Relaxed surfaces of WRuP (Pnma)

Miller indices refer to the conventional cell with roughly a = 6.0 Å, b = 3.9 Å, c = 6.9 Å. A slab's termination, or an adsorbate's site, needn't be the most stable one. Unless it was free, the lattice is the bulk crystal's, which may come from another functional.

A (100) slab (8 P, 8 Ru and 8 W atoms), relaxed in r2SCAN:
24
Lattice="3.8936 0 0 0 6.9769 0 0 0 26.6366" pbc="T T F"
P 2.92 4.154 7.601
Ru 2.92 6.465 8.198
W 2.92 2.118 8.864
W 0.973 4.78 9.05
Ru 0.973 0.627 9.579
P 0.973 2.745 10.398
P 2.92 6.192 10.416
Ru 2.92 3.968 11.058
W 2.92 1.22 11.691
W 0.973 5.817 11.886
Ru 0.973 2.984 12.687
P 0.973 0.796 13.303
P 2.92 4.284 13.334
Ru 2.92 6.473 13.95
W 2.92 2.328 14.751
W 0.973 4.708 14.945
Ru 0.973 0.479 15.578
P 0.973 2.704 16.221
P 2.92 6.233 16.238
Ru 2.92 4.115 17.057
W 2.92 1.291 17.586
W 0.973 5.606 17.773
Ru 0.973 2.976 18.439
P 0.973 0.665 19.036
